Relaxed surfaces of YInRh2 (Fm-3m)

Miller indices refer to the conventional cell with roughly a = 6.6 Å. A slab's termination, or an adsorbate's site, needn't be the most stable one. Unless it was free, the lattice is the bulk crystal's, which may come from another functional.

A (110) slab (7 In, 14 Rh and 7 Y atoms), relaxed in r2SCAN:
28
Lattice="4.666 0 0 0 6.5987 0 0 0 29.2979" pbc="T T F"
Y 0 0 7.532
In 0 3.299 7.526
Rh 2.333 1.767 7.844
Rh 2.333 4.832 7.844
In 2.333 0 9.948
Rh 0 1.604 9.924
Rh 0 4.995 9.924
Y 2.333 3.299 10.03
Y 0 0 12.288
Rh 2.333 1.636 12.339
In 0 3.299 12.304
Rh 2.333 4.963 12.339
In 2.333 0 14.649
Rh 0 1.644 14.649
Y 2.333 3.299 14.649
Rh 0 4.955 14.649
Y 0 0 17.01
Rh 2.333 1.636 16.959
In 0 3.299 16.994
Rh 2.333 4.963 16.959
Y 2.333 3.299 19.268
In 2.333 0 19.35
Rh 0 1.604 19.374
Rh 0 4.995 19.374
Rh 2.333 1.767 21.454
Rh 2.333 4.832 21.454
Y 0 0 21.766
In 0 3.299 21.772

A (331) slab (14 In, 28 Rh and 14 Y atoms), relaxed in r2SCAN:
56
Lattice="9.3319 0 0 2.333 10.1692 0 0 0 25.8969" pbc="T T F"
Y 2.331 10.005 7.787
In 2.328 6.854 8.295
Rh 4.553 8.431 8.342
Rh 9.437 8.434 8.345
In 6.997 7.031 8.374
Y 2.323 3.703 9.018
Y 7.004 3.737 9.013
Rh 4.657 5.461 8.972
Rh 9.33 5.464 8.957
Rh 9.33 2.055 9.608
Rh 4.662 2.125 9.739
In 2.403 0.524 9.823
In 6.925 0.534 9.816
Rh 2.33 9.136 10.344
Rh 6.999 9.151 10.255
Y 4.651 7.482 10.767
Y 9.345 7.478 10.767
Rh 2.328 5.786 11.042
Rh 7.002 5.785 11
In 4.673 4.262 11.432
In 9.324 4.252 11.412
Rh 2.32 2.687 11.699
Rh 7.01 2.675 11.71
Y 4.669 1.086 12.219
Y 9.328 1.09 12.208
Rh 4.646 9.687 12.545
Rh 9.349 9.679 12.537
In 6.998 8.045 12.887
In 2.334 8.012 13.01
Rh 4.686 6.37 13.352
Rh 9.315 6.377 13.36
Y 2.33 4.802 13.678
Y 7.003 4.798 13.689
Rh 4.679 3.201 14.198
Rh 9.321 3.212 14.187
In 2.326 1.626 14.465
In 7.006 1.636 14.485
Rh 4.671 0.102 14.855
Rh 9.329 0.103 14.897
Y 4.681 8.574 15.13
Y 9.319 8.579 15.129
Rh 2.333 6.906 15.642
Rh 7.002 6.921 15.553
In 4.596 5.363 16.074
In 9.406 5.354 16.081
Rh 2.337 3.763 16.158
Rh 7.001 3.832 16.289
Rh 2.342 0.426 16.925
Rh 7.001 0.424 16.94
Y 4.675 2.185 16.879
Y 9.327 2.151 16.883
In 2.335 9.026 17.523
Rh 4.779 7.626 17.555
Rh 9.227 7.623 17.552
In 7.004 9.202 17.602
Y 7 6.051 18.11

A (210) slab (14 In, 28 Rh and 14 Y atoms), relaxed in r2SCAN:
56
Lattice="6.5987 0 0 0 14.7551 0 0 0 25.6286" pbc="T T F"
Rh 1.516 1.935 7.973
Rh 5.082 1.935 7.973
Y 0 14.511 8.277
In 3.299 14.689 8.27
In 0 7.215 8.462
Y 3.299 7.155 8.456
Rh 1.559 5.23 9.326
Rh 5.039 5.23 9.326
Rh 1.824 12.614 9.316
Rh 4.774 12.614 9.316
Y 0 10.441 9.615
Y 3.299 2.971 9.734
In 3.299 10.343 9.733
In 0 2.982 9.892
Rh 1.662 8.177 10.497
Rh 4.936 8.177 10.497
Rh 1.62 0.725 10.576
Rh 4.979 0.725 10.576
In 0 13.291 11.317
In 3.299 5.927 11.395
Y 3.299 13.324 11.426
Y 0 5.956 11.466
Rh 1.611 10.989 11.945
Rh 4.988 10.989 11.945
Rh 1.654 3.664 12.063
Rh 4.944 3.664 12.063
Y 0 1.476 12.814
In 3.299 1.476 12.814
In 0 8.853 12.814
Y 3.299 8.853 12.814
Rh 1.654 14.042 13.565
Rh 4.944 14.042 13.565
Rh 1.611 6.717 13.684
Rh 4.988 6.717 13.684
Y 3.299 4.382 14.202
Y 0 11.75 14.162
In 3.299 11.779 14.233
In 0 4.415 14.311
Rh 1.62 2.226 15.053
Rh 4.979 2.226 15.053
Rh 1.662 9.529 15.131
Rh 4.936 9.529 15.131
In 0 14.724 15.737
In 3.299 7.363 15.895
Y 3.299 14.735 15.894
Y 0 7.265 16.014
Rh 1.824 5.092 16.312
Rh 4.774 5.092 16.312
Rh 1.559 12.476 16.302
Rh 5.039 12.476 16.302
In 0 10.491 17.167
Y 3.299 10.551 17.173
In 3.299 3.017 17.358
Y 0 3.195 17.351
Rh 1.516 1.016 17.655
Rh 5.082 1.016 17.655

A (111) slab (8 In, 16 Rh and 8 Y atoms), relaxed in r2SCAN with the first 14 atoms held:
32
Lattice="4.666 0 0 0 8.0817 0 0 0 30.539" pbc="T T F"
In 2.333 1.347 12.412
In 0 5.388 12.412
Rh 0 0 13.365
Rh 2.333 4.041 13.365
Y 0 2.694 14.317
Y 2.333 6.735 14.317
Rh 2.333 1.347 15.269
Rh 0 5.388 15.269
In 0 0 16.222
In 2.333 4.041 16.222
Rh 0 2.694 17.174
Rh 2.333 6.735 17.174
Y 2.333 1.347 18.127
Y 0 5.388 18.127
Rh 0 0.01 8.082
In 2.333 6.772 8.543
In 0 2.648 8.617
Rh 2.333 1.347 9.599
Rh 0 5.401 9.596
Y 2.333 4.035 10.409
Y 0 0.004 10.595
Rh 0 2.728 11.502
Rh 2.333 6.693 11.536
Rh 0 0.022 19.128
Rh 2.333 4.016 19.153
In 2.333 6.735 19.946
In 0 2.692 20.088
Rh 2.333 1.33 20.916
Rh 0 5.383 20.949
Y 0 0.01 22.01
Y 2.333 4.019 21.973
Rh 2.333 6.652 22.542
